Relaxed structures from a DFT study of Y on S's site in free-standing monolayer 2H-WS2

They can include metastable forms and reference structures, such as a clean host or a free molecule. Learned potentials proposed many of the starting structures, and made any amorphous part.

A slab (S71W36Y, charge -1), relaxed in r2SCAN+rVV10:
108
Lattice="19.0199 0 0 -9.5099 16.4717 0 0 0 19" pbc="T T F"
S 0.001 1.829 7.587
S 3.224 1.805 7.666
S 15.801 1.806 7.665
S -1.589 4.633 7.665
S 1.59 4.632 7.667
S 0 7.352 7.74
S -7.877 15.525 7.667
S -4.727 15.541 7.741
S 4.728 15.54 7.739
S 7.878 15.522 7.663
S 6.349 1.834 7.768
S 9.51 1.832 7.784
S 12.672 1.834 7.764
S 4.761 4.578 7.759
S 7.927 4.575 7.786
S 11.093 4.576 7.785
S 14.259 4.579 7.757
S -3.177 7.327 7.765
S 3.178 7.325 7.766
S 6.341 7.321 7.786
S 9.51 7.32 7.791
S 12.679 7.322 7.785
S -4.757 10.065 7.784
S -1.588 10.074 7.773
S 1.588 10.073 7.773
S 4.757 10.064 7.784
S 7.925 10.064 7.785
S 11.096 10.065 7.786
S -6.339 12.802 7.767
S -3.165 12.805 7.775
S 0 12.811 7.777
S 3.165 12.804 7.772
S 6.339 12.801 7.765
S 9.511 12.804 7.758
S -1.577 15.555 7.774
S 1.577 15.554 7.773
W -0.002 0.01 9.145
W -1.573 2.741 9.147
W 1.578 2.737 9.146
W 3.165 0.004 9.249
W 15.858 0.003 9.245
W -0.001 5.483 9.248
W 6.34 -0.001 9.324
W 9.51 -0.001 9.342
W 12.681 -0.001 9.322
W 4.736 2.74 9.304
W 7.921 2.743 9.345
W 11.1 2.743 9.343
W 14.285 2.739 9.3
W -3.155 5.476 9.301
W 3.156 5.475 9.303
W 6.334 5.486 9.341
W 12.687 5.486 9.339
W -4.751 8.233 9.343
W -1.584 8.236 9.323
W 1.585 8.235 9.323
W 4.751 8.232 9.344
W -6.34 10.986 9.345
W -3.169 10.981 9.342
W 0 10.981 9.339
W 3.169 10.981 9.341
W 6.341 10.986 9.344
W 9.51 10.988 9.34
W -7.93 13.746 9.303
W -4.755 13.727 9.325
W -1.585 13.726 9.339
W 1.586 13.726 9.338
W 4.755 13.727 9.322
W 7.931 13.746 9.302
W 9.51 5.489 9.35
W 7.924 8.236 9.351
W 11.096 8.236 9.35
S 3.057 1.825 10.818
S 15.965 1.825 10.814
S -1.524 4.48 10.817
S 1.523 4.478 10.815
S -7.978 15.659 10.816
S 7.978 15.658 10.815
S 6.309 1.828 10.887
S 9.511 1.828 10.905
S 12.713 1.828 10.885
S 4.728 4.56 10.878
S 7.917 4.571 10.908
S 11.104 4.571 10.907
S 14.293 4.559 10.875
S -3.153 7.294 10.885
S 0 7.284 10.856
S 3.153 7.294 10.886
S 6.333 7.315 10.908
S 9.51 7.32 10.913
S 12.688 7.315 10.907
S -4.753 10.066 10.906
S -1.582 10.057 10.899
S 1.583 10.057 10.898
S 4.753 10.067 10.905
S 7.926 10.075 10.907
S 11.095 10.075 10.907
S -6.355 12.839 10.887
S -3.176 12.817 10.899
S 0.001 12.811 10.901
S 3.177 12.817 10.898
S 6.354 12.84 10.885
S 9.51 12.843 10.878
S -4.786 15.575 10.858
S -1.592 15.559 10.899
S 1.595 15.559 10.898
S 4.788 15.575 10.854
Y 0.006 1.824 11.413

A slab (S71W36Y, charge -1), relaxed in HSE06:
108
Lattice="18.9535 0 0 -9.4768 16.4142 0 0 0 19" pbc="T T F"
S -0.001 1.824 7.593
S 3.221 1.798 7.674
S 15.735 1.799 7.681
S -1.589 4.624 7.679
S 1.587 4.624 7.676
S -7.846 15.463 7.676
S 7.844 15.463 7.678
S 6.334 1.828 7.789
S 9.478 1.826 7.816
S 12.622 1.828 7.793
S 4.752 4.567 7.778
S 7.904 4.562 7.819
S 11.052 4.562 7.822
S 14.202 4.567 7.784
S -3.17 7.305 7.792
S -0.001 7.333 7.76
S 3.17 7.306 7.789
S 6.323 7.298 7.819
S 9.478 7.295 7.831
S 12.631 7.297 7.822
S -4.741 10.029 7.816
S -1.582 10.041 7.803
S 1.582 10.042 7.802
S 4.741 10.03 7.815
S 7.897 10.025 7.82
S 11.057 10.025 7.82
S -6.315 12.751 7.79
S -3.15 12.758 7.802
S 0.001 12.767 7.809
S 3.151 12.759 7.803
S 6.314 12.752 7.791
S 9.476 12.751 7.781
S -4.705 15.483 7.758
S -1.567 15.499 7.802
S 1.57 15.499 7.804
S 4.705 15.484 7.763
W -0.001 0.005 9.146
W -1.573 2.734 9.149
W 1.577 2.732 9.144
W 3.155 0.003 9.252
W 6.318 -0.001 9.341
W 12.636 0 9.345
W 15.799 0.002 9.257
W 4.722 2.731 9.313
W 14.233 2.731 9.319
W -3.146 5.458 9.319
W -0.001 5.466 9.255
W 3.147 5.458 9.313
W -1.579 8.207 9.344
W 1.579 8.207 9.342
W -7.902 13.696 9.315
W -4.738 13.679 9.341
W 4.738 13.679 9.344
W 7.902 13.696 9.316
W 9.477 -0.001 9.369
W 7.893 2.734 9.37
W 11.061 2.734 9.373
W 6.313 5.468 9.366
W 9.477 5.47 9.385
W 12.641 5.468 9.37
W -4.735 8.204 9.372
W 4.735 8.204 9.369
W 7.896 8.208 9.384
W 11.058 8.208 9.386
W -6.318 10.948 9.371
W -3.158 10.943 9.368
W 0 10.942 9.365
W 3.158 10.943 9.368
W 6.318 10.947 9.371
W 9.477 10.949 9.367
W -1.579 13.679 9.364
W 1.58 13.678 9.366
S 3.046 1.819 10.814
S 15.911 1.819 10.819
S -1.516 4.463 10.819
S 1.519 4.461 10.814
S -7.95 15.605 10.815
S 7.951 15.604 10.817
S 6.282 1.822 10.899
S 9.476 1.821 10.929
S 12.671 1.822 10.904
S 4.706 4.541 10.888
S 14.248 4.541 10.893
S 7.885 4.553 10.932
S 11.067 4.554 10.935
S -3.139 7.266 10.903
S 0.001 7.253 10.867
S 3.14 7.264 10.899
S 6.307 7.288 10.931
S 9.476 7.295 10.944
S 12.646 7.289 10.935
S -4.736 10.033 10.928
S -1.577 10.019 10.919
S 1.577 10.019 10.918
S 4.736 10.031 10.927
S 7.898 10.043 10.933
S 11.056 10.044 10.933
S -6.334 12.799 10.9
S -3.168 12.775 10.918
S 0 12.766 10.924
S 3.168 12.774 10.919
S 6.334 12.798 10.902
S 9.477 12.804 10.89
S -4.775 15.524 10.865
S -1.591 15.506 10.918
S 1.59 15.506 10.92
S 4.775 15.523 10.869
Y 0.008 1.822 11.407

A slab (S71W36Y, charge -2, net moment 1 μB), relaxed in r2SCAN+rVV10:
108
Lattice="19.0199 0 0 -9.5099 16.4717 0 0 0 19" pbc="T T F"
S 0.002 1.83 7.59
S 3.226 1.808 7.674
S 15.796 1.808 7.676
S -1.589 4.635 7.679
S 1.593 4.634 7.675
S -7.873 15.522 7.682
S 7.877 15.52 7.678
S 6.351 1.835 7.795
S 9.509 1.834 7.818
S 12.67 1.834 7.794
S 4.764 4.579 7.788
S 7.929 4.577 7.821
S 11.092 4.578 7.821
S 14.256 4.58 7.782
S -3.18 7.328 7.792
S 3.181 7.327 7.793
S 6.344 7.323 7.821
S 9.51 7.32 7.831
S 12.677 7.322 7.82
S 0 7.355 7.763
S -4.757 10.063 7.818
S -1.587 10.075 7.805
S 1.589 10.076 7.806
S 4.758 10.062 7.818
S 7.927 10.062 7.822
S 11.095 10.063 7.822
S -6.338 12.799 7.793
S -3.164 12.805 7.806
S 0 12.81 7.813
S 3.164 12.804 7.805
S 6.339 12.799 7.793
S 9.51 12.8 7.781
S -4.725 15.538 7.765
S 4.726 15.538 7.763
S -1.574 15.555 7.807
S 1.575 15.555 7.805
W -0.001 0.014 9.151
W -1.573 2.737 9.152
W 1.578 2.738 9.152
W 3.166 0.013 9.261
W 6.337 0 9.349
W 12.683 -0.001 9.347
W 15.86 0.009 9.259
W 4.728 2.733 9.323
W 14.291 2.738 9.321
W -3.153 5.473 9.32
W 0.005 5.481 9.26
W 3.148 5.473 9.322
W -1.586 8.231 9.348
W 1.585 8.231 9.348
W -7.933 13.745 9.322
W -4.758 13.726 9.349
W 4.756 13.728 9.348
W 7.934 13.747 9.321
W 9.512 0.002 9.373
W 7.919 2.744 9.375
W 11.101 2.742 9.374
W 6.336 5.489 9.372
W 9.51 5.488 9.386
W 12.69 5.486 9.37
W -4.75 8.229 9.374
W 4.752 8.229 9.375
W 7.923 8.235 9.387
W 11.098 8.236 9.386
W -6.341 10.988 9.374
W -3.168 10.983 9.372
W 0 10.978 9.369
W 3.172 10.983 9.372
W 6.34 10.987 9.374
W 9.511 10.994 9.371
W -1.587 13.726 9.37
W 1.587 13.727 9.369
S 3.047 1.827 10.833
S 15.973 1.827 10.828
S -1.517 4.471 10.825
S 1.52 4.471 10.829
S -7.98 15.666 10.825
S 7.982 15.665 10.825
S 6.302 1.829 10.91
S 9.51 1.829 10.934
S 12.721 1.829 10.907
S 4.72 4.554 10.895
S 7.915 4.57 10.939
S 11.108 4.57 10.937
S 14.301 4.554 10.896
S -3.15 7.287 10.908
S 0 7.275 10.874
S 3.151 7.287 10.909
S 6.33 7.314 10.939
S 9.51 7.32 10.946
S 12.692 7.312 10.937
S -4.753 10.065 10.932
S -1.582 10.052 10.924
S 1.584 10.054 10.924
S 4.754 10.065 10.933
S 7.928 10.079 10.937
S 11.094 10.08 10.937
S -6.358 12.844 10.909
S -3.18 12.82 10.926
S 0 12.81 10.929
S 3.181 12.819 10.925
S 6.359 12.846 10.908
S 9.51 12.852 10.9
S -4.794 15.578 10.875
S -1.594 15.561 10.925
S 1.597 15.562 10.925
S 4.795 15.579 10.874
Y 0.005 1.824 11.41

A slab (S71W36Y, charge +2, net moment 1 μB), relaxed in HSE06:
108
Lattice="18.9535 0 0 -9.4768 16.4142 0 0 0 19" pbc="T T F"
S 0.003 1.823 7.446
S 3.192 1.823 7.574
S 15.781 1.845 7.57
S -1.603 4.557 7.576
S 1.6 4.606 7.551
S -0.008 7.313 7.635
S -7.893 15.48 7.587
S -4.742 15.5 7.648
S 4.716 15.496 7.628
S 7.874 15.463 7.556
S 6.319 1.838 7.659
S 9.475 1.833 7.671
S 12.632 1.835 7.652
S 4.751 4.571 7.652
S 7.901 4.567 7.675
S 11.054 4.566 7.675
S 14.206 4.567 7.656
S -3.171 7.29 7.66
S 3.168 7.3 7.656
S 6.322 7.301 7.675
S 9.477 7.298 7.683
S 12.63 7.297 7.679
S -4.75 10.028 7.679
S -1.593 10.035 7.663
S 1.575 10.035 7.658
S 4.739 10.03 7.67
S 7.897 10.028 7.677
S 11.052 10.028 7.682
S -6.336 12.762 7.669
S -3.173 12.767 7.668
S -0.012 12.769 7.663
S 3.15 12.763 7.655
S 6.318 12.755 7.655
S 9.477 12.754 7.661
S -1.589 15.509 7.664
S 1.566 15.507 7.656
W 18.906 0.05 9.038
W 1.532 2.749 9.023
W 15.818 0.012 9.138
W -1.514 2.687 9.059
W 0.002 5.438 9.143
W 3.125 0.02 9.158
W 6.301 0.011 9.216
W 9.47 0.005 9.223
W 12.636 0.007 9.203
W 7.892 2.741 9.23
W 11.062 2.739 9.228
W 14.238 2.735 9.198
W 4.724 2.751 9.2
W -3.147 5.448 9.203
W 3.147 5.458 9.198
W 6.316 5.476 9.23
W 9.477 5.473 9.24
W 12.638 5.47 9.232
W -1.586 8.2 9.211
W 1.576 8.201 9.207
W 4.735 8.205 9.229
W 7.896 8.209 9.241
W 11.055 8.207 9.244
W 14.215 8.199 9.235
W -3.168 10.944 9.23
W -0.007 10.941 9.219
W 3.154 10.944 9.221
W 6.317 10.947 9.23
W 9.471 10.945 9.237
W 12.626 10.947 9.24
W -4.758 13.687 9.222
W -1.592 13.684 9.223
W 1.575 13.683 9.216
W 4.738 13.682 9.203
W 7.9 13.696 9.2
W 11.034 13.692 9.213
S 3.062 1.842 10.719
S 15.905 1.811 10.696
S -1.513 4.454 10.7
S 1.514 4.473 10.71
S -0.004 7.252 10.739
S 4.768 15.525 10.734
S -7.971 15.6 10.731
S 7.925 15.598 10.709
S 6.294 1.832 10.773
S 9.478 1.825 10.785
S 12.663 1.822 10.768
S 14.235 4.544 10.771
S 4.721 4.562 10.769
S 7.892 4.56 10.794
S 11.062 4.555 10.794
S -3.144 7.268 10.775
S 3.141 7.277 10.77
S 6.31 7.297 10.794
S 9.475 7.295 10.803
S 12.64 7.289 10.798
S -4.74 10.029 10.793
S -1.582 10.022 10.778
S 1.572 10.023 10.774
S 4.73 10.035 10.785
S 7.89 10.038 10.796
S 11.051 10.036 10.801
S -6.339 12.788 10.783
S -3.173 12.776 10.782
S -0.005 12.769 10.776
S 3.16 12.776 10.771
S 6.32 12.791 10.769
S 9.462 12.785 10.776
S -4.782 15.53 10.754
S -1.595 15.511 10.778
S 1.584 15.508 10.772
Y 0.475 1.619 11.554

A slab (S71W36Y, charge +2, net moment 1 μB), relaxed in HSE06:
108
Lattice="18.9535 0 0 -9.4768 16.4142 0 0 0 19" pbc="T T F"
S 0.002 1.831 7.446
S 3.212 1.822 7.551
S 15.751 1.829 7.558
S -1.596 4.576 7.59
S 1.597 4.597 7.57
S -0.004 7.3 7.649
S -7.911 15.487 7.579
S -4.727 15.491 7.64
S 4.72 15.49 7.629
S 7.908 15.483 7.571
S 6.328 1.833 7.659
S 9.477 1.83 7.674
S 12.626 1.834 7.658
S 4.758 4.57 7.652
S 7.907 4.565 7.678
S 11.055 4.566 7.682
S 14.206 4.571 7.665
S -3.171 7.286 7.674
S 3.174 7.297 7.658
S 6.329 7.3 7.677
S 9.482 7.299 7.688
S 12.633 7.298 7.688
S -4.746 10.027 7.685
S -1.586 10.024 7.672
S 1.58 10.026 7.665
S 4.747 10.031 7.672
S 7.904 10.031 7.679
S 11.056 10.03 7.685
S -6.328 12.763 7.666
S -3.162 12.758 7.668
S -0.004 12.76 7.666
S 3.156 12.758 7.658
S 6.326 12.761 7.655
S 9.48 12.759 7.661
S -1.578 15.501 7.662
S 1.571 15.501 7.658
W 1.571 2.698 9.019
W 17.396 2.67 9.041
W 3.13 0.024 9.145
W 15.816 0.019 9.139
W -0.012 0.085 9.059
W 6.311 0.005 9.211
W 9.475 0 9.224
W 12.638 0.003 9.206
W 4.721 2.738 9.199
W 7.895 2.739 9.233
W 11.06 2.737 9.233
W 14.233 2.733 9.203
W 0.002 5.438 9.157
W 15.798 5.448 9.217
W 3.167 5.458 9.197
W 6.323 5.473 9.232
W 9.479 5.474 9.245
W 12.637 5.47 9.242
W -1.581 8.191 9.225
W 1.582 8.192 9.216
W 4.742 8.206 9.231
W 7.901 8.212 9.244
W 14.215 8.201 9.245
W -3.162 10.939 9.235
W -0.001 10.935 9.226
W 3.161 10.94 9.225
W -6.324 10.952 9.241
W 6.324 10.952 9.231
W 9.477 10.951 9.237
W -7.912 13.706 9.207
W -4.748 13.682 9.216
W -1.584 13.678 9.224
W 1.581 13.677 9.219
W 4.744 13.68 9.205
W 7.908 13.703 9.2
W 11.057 8.211 9.25
S 3.049 1.818 10.711
S 15.892 1.802 10.71
S -1.525 4.446 10.733
S 1.551 4.476 10.716
S -4.779 15.527 10.743
S 4.773 15.521 10.736
S -7.957 15.621 10.703
S 7.94 15.608 10.697
S 6.293 1.824 10.772
S 9.477 1.82 10.788
S 12.659 1.817 10.772
S 4.732 4.55 10.769
S 14.227 4.54 10.78
S 7.895 4.557 10.797
S 11.06 4.554 10.801
S 0.004 7.248 10.755
S -3.148 7.27 10.787
S 3.156 7.275 10.773
S 6.316 7.295 10.796
S 9.476 7.298 10.807
S 12.639 7.292 10.807
S -4.74 10.035 10.799
S -1.577 10.018 10.786
S 1.58 10.017 10.78
S 4.74 10.036 10.787
S 7.897 10.043 10.798
S 11.054 10.043 10.804
S -6.335 12.799 10.781
S -3.168 12.774 10.783
S 0 12.765 10.78
S 3.167 12.773 10.774
S 6.33 12.796 10.771
S 9.473 12.798 10.775
S -1.59 15.505 10.778
S 1.589 15.503 10.775
Y 0.091 2.335 11.554

A slab (S71W36Y, charge +1, net moment 2 μB), relaxed in HSE06:
108
Lattice="18.9535 0 0 -9.4768 16.4142 0 0 0 19" pbc="T T F"
S 0.001 1.824 7.502
S 3.205 1.819 7.626
S 15.752 1.819 7.627
S -1.595 4.601 7.626
S 1.599 4.602 7.626
S -7.869 15.468 7.627
S 7.872 15.468 7.627
S 6.327 1.835 7.735
S 12.63 1.835 7.736
S 4.753 4.568 7.73
S 14.204 4.568 7.73
S -3.17 7.298 7.735
S 0.002 7.322 7.707
S 3.173 7.298 7.735
S -1.582 10.036 7.741
S 1.585 10.036 7.741
S -6.321 12.756 7.736
S -3.156 12.762 7.741
S 0.002 12.768 7.745
S 3.159 12.762 7.741
S 6.325 12.756 7.736
S 9.478 12.753 7.731
S -4.714 15.49 7.707
S -1.572 15.505 7.741
S 1.575 15.505 7.741
S 4.718 15.49 7.708
S 9.479 1.831 7.755
S 7.903 4.565 7.76
S 11.054 4.565 7.76
S 6.325 7.298 7.76
S 9.479 7.296 7.768
S 12.632 7.298 7.76
S -4.742 10.029 7.755
S 4.746 10.029 7.755
S 7.901 10.027 7.76
S 11.056 10.027 7.76
W 0.002 0.043 9.088
W -1.542 2.716 9.087
W 1.545 2.716 9.086
W 3.141 0.012 9.207
W 15.816 0.012 9.207
W 0.002 5.45 9.206
W 6.313 0.006 9.286
W 9.479 0.003 9.306
W 12.644 0.006 9.286
W 4.717 2.738 9.269
W 7.893 2.738 9.312
W 11.064 2.738 9.312
W 14.24 2.738 9.27
W -3.146 5.452 9.27
W 3.15 5.452 9.269
W 6.316 5.47 9.312
W 9.479 5.472 9.324
W 12.641 5.47 9.312
W -4.734 8.203 9.312
W -1.578 8.2 9.286
W 1.582 8.2 9.286
W 4.738 8.203 9.312
W 7.899 8.208 9.324
W 11.058 8.208 9.325
W -6.32 10.949 9.313
W -3.159 10.943 9.306
W 0.002 10.941 9.301
W 3.162 10.943 9.306
W 6.323 10.949 9.313
W 9.479 10.948 9.313
W -7.908 13.699 9.27
W -4.744 13.683 9.287
W -1.58 13.681 9.301
W 1.584 13.681 9.301
W 4.747 13.683 9.287
W 7.911 13.699 9.27
S 3.033 1.818 10.767
S 6.285 1.825 10.847
S 12.672 1.825 10.848
S 15.924 1.818 10.768
S -1.508 4.454 10.767
S 1.511 4.453 10.767
S 4.714 4.545 10.843
S 14.243 4.545 10.843
S 0.002 7.25 10.813
S -3.139 7.266 10.847
S 3.143 7.266 10.847
S -6.333 12.798 10.848
S 6.336 12.798 10.848
S 9.478 12.798 10.844
S -4.777 15.527 10.814
S 4.78 15.526 10.814
S -7.953 15.617 10.768
S 7.956 15.617 10.768
S 9.479 1.823 10.868
S 7.891 4.556 10.876
S 11.066 4.556 10.876
S 6.311 7.291 10.876
S 9.479 7.296 10.885
S 12.646 7.291 10.876
S -4.735 10.033 10.868
S -1.576 10.019 10.856
S 1.579 10.019 10.856
S 4.738 10.033 10.868
S 7.899 10.042 10.877
S 11.058 10.042 10.877
S -3.167 12.776 10.856
S 0.002 12.768 10.858
S 3.17 12.776 10.856
S -1.59 15.508 10.856
S 1.593 15.508 10.856
Y 0.001 1.824 11.498

A slab (S71W36Y, charge +1), relaxed in HSE06:
108
Lattice="18.9535 0 0 -9.4768 16.4142 0 0 0 19" pbc="T T F"
S 0.011 1.834 7.502
S 3.241 1.796 7.586
S 15.754 1.833 7.605
S 1.592 4.649 7.588
S 7.882 15.467 7.605
S 6.34 1.831 7.694
S 9.481 1.83 7.714
S 12.624 1.835 7.697
S -1.587 4.545 7.661
S 4.771 4.581 7.673
S 7.92 4.572 7.716
S 11.068 4.572 7.732
S 14.22 4.573 7.726
S -3.167 7.277 7.744
S -0.015 7.308 7.7
S 3.173 7.314 7.695
S 6.337 7.313 7.716
S 9.494 7.308 7.741
S -1.599 10.024 7.737
S 1.568 10.03 7.713
S 4.743 10.036 7.713
S 7.911 10.039 7.731
S -6.341 12.774 7.743
S -3.176 12.757 7.736
S -0.02 12.758 7.719
S 3.14 12.753 7.698
S 6.318 12.755 7.696
S 9.488 12.769 7.724
S -7.917 15.51 7.657
S -4.736 15.487 7.699
S -1.588 15.497 7.712
S 1.556 15.497 7.698
S 4.695 15.481 7.656
S 12.642 7.301 7.754
S -4.75 10.027 7.76
S 11.062 10.038 7.753
W 1.616 2.758 9.03
W 18.854 0.091 9.113
W 17.398 2.609 9.115
W 3.138 0.036 9.197
W 15.787 -0.001 9.171
W 14.229 2.724 9.247
W 4.739 2.756 9.221
W 0.017 5.44 9.199
W 3.174 5.466 9.221
W 4.73 13.675 9.24
W 7.891 13.7 9.246
W 3.149 16.412 9.241
W 6.307 0.009 9.26
W 9.469 0.001 9.267
W 7.902 2.742 9.269
W 11.061 2.737 9.275
W -3.136 5.432 9.281
W 6.33 5.481 9.263
W 9.487 5.477 9.291
W 12.646 5.467 9.3
W -4.732 8.197 9.316
W -1.582 8.19 9.288
W 1.579 8.197 9.26
W 4.744 8.212 9.269
W 7.905 8.217 9.29
W 11.062 8.214 9.312
W -3.166 10.942 9.305
W -0.007 10.936 9.282
W 3.153 10.939 9.267
W -6.327 10.958 9.315
W 6.319 10.951 9.275
W 9.476 10.958 9.298
W -7.923 13.724 9.279
W -4.756 13.689 9.286
W -1.592 13.68 9.281
W 1.57 13.676 9.262
S 3.083 1.853 10.74
S 1.566 4.483 10.741
S 6.297 1.839 10.806
S 9.476 1.823 10.829
S 12.655 1.809 10.813
S 15.866 1.772 10.753
S -1.49 4.395 10.776
S 11.062 4.55 10.849
S 14.239 4.526 10.836
S 4.738 4.562 10.794
S 7.896 4.561 10.833
S 0.011 7.243 10.803
S 3.159 7.274 10.807
S 6.316 7.297 10.833
S -1.576 10.018 10.85
S 1.58 10.017 10.828
S 4.735 10.036 10.828
S 7.889 10.046 10.848
S -3.171 12.781 10.849
S -0.002 12.768 10.832
S 3.158 12.772 10.814
S 6.312 12.795 10.812
S 9.456 12.809 10.834
S -4.78 15.542 10.801
S -1.594 15.514 10.828
S 1.581 15.503 10.815
S 4.75 15.512 10.772
S 7.887 15.595 10.751
S -7.998 15.669 10.773
S -3.137 7.253 10.854
S 9.475 7.298 10.858
S 12.641 7.286 10.87
S -4.74 10.033 10.869
S 11.048 10.046 10.869
S -6.346 12.812 10.852
Y 0.4 2.061 11.498

A slab (S71W36Y, net moment 1 μB), relaxed in HSE06:
108
Lattice="18.9535 0 0 -9.4768 16.4142 0 0 0 19" pbc="T T F"
S 0.001 1.827 7.553
S 3.235 1.794 7.632
S 15.729 1.801 7.64
S 1.59 4.62 7.644
S 6.337 1.826 7.745
S 12.619 1.827 7.746
S -1.589 4.593 7.663
S 4.758 4.569 7.735
S 14.204 4.567 7.748
S -0.003 7.312 7.733
S -7.883 15.485 7.669
S -4.714 15.481 7.726
S 4.705 15.479 7.718
S 7.873 15.477 7.659
S 9.478 1.824 7.766
S 7.907 4.563 7.77
S 11.054 4.563 7.774
S -3.17 7.29 7.762
S 3.172 7.3 7.75
S 6.327 7.301 7.772
S 9.48 7.3 7.784
S 12.632 7.298 7.781
S -4.745 10.027 7.781
S -1.586 10.028 7.767
S 1.579 10.029 7.762
S 4.744 10.03 7.771
S 7.902 10.032 7.778
S 11.056 10.031 7.783
S -6.326 12.761 7.762
S -3.159 12.754 7.765
S -0.004 12.757 7.764
S 3.151 12.753 7.757
S 6.321 12.758 7.753
S 9.479 12.762 7.756
S -1.574 15.494 7.756
S 1.567 15.494 7.754
W -0.021 0.062 9.149
W 1.602 2.718 9.094
W 17.368 2.683 9.12
W 3.156 0.015 9.228
W 15.789 0.006 9.225
W 0.004 5.445 9.23
W 6.317 -0.001 9.301
W 4.73 2.735 9.275
W 7.897 2.734 9.322
W 11.058 2.733 9.324
W 14.225 2.729 9.282
W 15.804 5.445 9.293
W 3.158 5.453 9.278
W 6.319 5.47 9.32
W 9.479 5.472 9.336
W 12.639 5.467 9.329
W -1.58 8.193 9.312
W 1.58 8.195 9.306
W 4.739 8.203 9.326
W 7.899 8.21 9.339
W 11.057 8.21 9.343
W 14.217 8.2 9.336
W -3.161 10.938 9.331
W -0.002 10.934 9.323
W 3.158 10.937 9.323
W 6.32 10.949 9.329
W -6.322 10.95 9.336
W 9.476 10.954 9.333
W -7.909 13.707 9.297
W -4.743 13.679 9.31
W -1.582 13.674 9.321
W 1.577 13.673 9.317
W 4.737 13.676 9.301
W 7.902 13.702 9.291
W -0.002 16.41 9.319
W 3.155 16.41 9.297
S 3.062 1.822 10.782
S 15.887 1.803 10.788
S -1.52 4.437 10.798
S 1.538 4.455 10.786
S 4.722 4.543 10.849
S 0.003 7.242 10.836
S -4.77 15.524 10.834
S 4.762 15.517 10.83
S -7.952 15.625 10.796
S 7.93 15.612 10.792
S 6.291 1.823 10.857
S 9.476 1.818 10.88
S 12.66 1.816 10.859
S 14.236 4.535 10.86
S 7.891 4.554 10.885
S 11.063 4.551 10.888
S -3.143 7.259 10.871
S 3.148 7.263 10.86
S 6.312 7.289 10.887
S 9.476 7.295 10.899
S 12.642 7.287 10.895
S -4.739 10.03 10.892
S -1.577 10.013 10.881
S 1.578 10.013 10.876
S 4.737 10.031 10.884
S 7.896 10.043 10.893
S 11.054 10.043 10.897
S -6.335 12.8 10.872
S -3.167 12.771 10.879
S -0.001 12.762 10.878
S 3.164 12.769 10.872
S 6.328 12.797 10.865
S 9.473 12.805 10.866
S -1.59 15.503 10.872
S 1.586 15.501 10.87
Y 0.084 2.037 11.447

A slab (S71W36Y, net moment 1 μB), relaxed in HSE06:
108
Lattice="18.9535 0 0 -9.4768 16.4142 0 0 0 19" pbc="T T F"
S 0.004 1.824 7.553
S 3.216 1.802 7.643
S 1.592 4.639 7.632
S 7.846 15.457 7.638
S 6.328 1.832 7.749
S 12.63 1.831 7.749
S 15.762 1.815 7.657
S -1.586 4.579 7.668
S 4.756 4.57 7.733
S -0.006 7.326 7.724
S 3.171 7.309 7.743
S 3.146 12.759 7.75
S 6.313 12.75 7.743
S 9.479 12.754 7.745
S -7.873 15.478 7.662
S -4.726 15.491 7.732
S 4.702 15.484 7.714
S 9.477 1.829 7.768
S 7.907 4.563 7.77
S 11.059 4.562 7.775
S 14.213 4.563 7.753
S -3.167 7.29 7.759
S 6.326 7.3 7.767
S 9.483 7.296 7.781
S 12.636 7.294 7.779
S -4.745 10.028 7.778
S -1.591 10.037 7.762
S 1.575 10.039 7.753
S 4.74 10.03 7.762
S 7.9 10.027 7.77
S 11.058 10.027 7.778
S -6.328 12.76 7.76
S -3.165 12.763 7.764
S -0.011 12.767 7.76
S -1.582 15.503 7.759
S 1.564 15.502 7.753
W 18.906 0.021 9.119
W -1.537 2.687 9.149
W 1.576 2.762 9.095
W 3.139 0.016 9.23
W 0.011 5.461 9.227
W 6.32 16.406 9.222
W 6.307 0.006 9.305
W 9.471 0.001 9.32
W 12.633 -0.001 9.297
W 4.722 2.744 9.277
W 7.894 2.737 9.323
W 11.063 2.734 9.325
W 14.238 2.728 9.288
W -3.14 5.447 9.295
W 3.156 5.464 9.273
W 6.318 5.473 9.318
W 9.481 5.471 9.336
W 12.645 5.466 9.33
W -4.734 8.2 9.333
W -1.581 8.202 9.307
W 1.578 8.206 9.298
W 4.737 8.207 9.319
W 7.899 8.208 9.333
W 11.059 8.207 9.34
W -6.323 10.949 9.333
W -3.164 10.944 9.328
W -0.005 10.942 9.317
W 3.155 10.942 9.315
W 6.317 10.946 9.32
W 9.475 10.948 9.326
W -4.751 13.684 9.311
W -1.588 13.681 9.32
W 1.574 13.679 9.313
W 4.734 13.677 9.293
W 7.897 13.69 9.279
W 11.038 13.7 9.291
S 3.048 1.84 10.786
S 15.903 1.796 10.79
S -1.501 4.451 10.795
S 1.53 4.476 10.781
S 4.717 4.553 10.848
S 0.003 7.258 10.831
S -4.783 15.53 10.835
S 4.762 15.514 10.826
S -7.973 15.614 10.797
S 7.925 15.591 10.786
S 6.285 1.83 10.859
S 9.476 1.822 10.88
S 12.667 1.817 10.861
S 14.246 4.536 10.863
S 7.89 4.557 10.884
S 11.066 4.552 10.889
S -3.139 7.263 10.87
S 3.145 7.273 10.855
S 6.311 7.293 10.882
S 9.477 7.295 10.895
S 12.645 7.287 10.894
S -4.739 10.031 10.889
S -1.579 10.022 10.876
S 1.576 10.022 10.869
S 4.734 10.033 10.876
S 7.894 10.04 10.885
S 11.052 10.04 10.892
S -6.342 12.798 10.869
S -3.172 12.777 10.878
S -0.004 12.768 10.875
S 3.161 12.772 10.866
S 6.324 12.791 10.856
S 9.466 12.796 10.857
S -1.595 15.509 10.873
S 1.584 15.504 10.868
Y 0.225 1.787 11.447
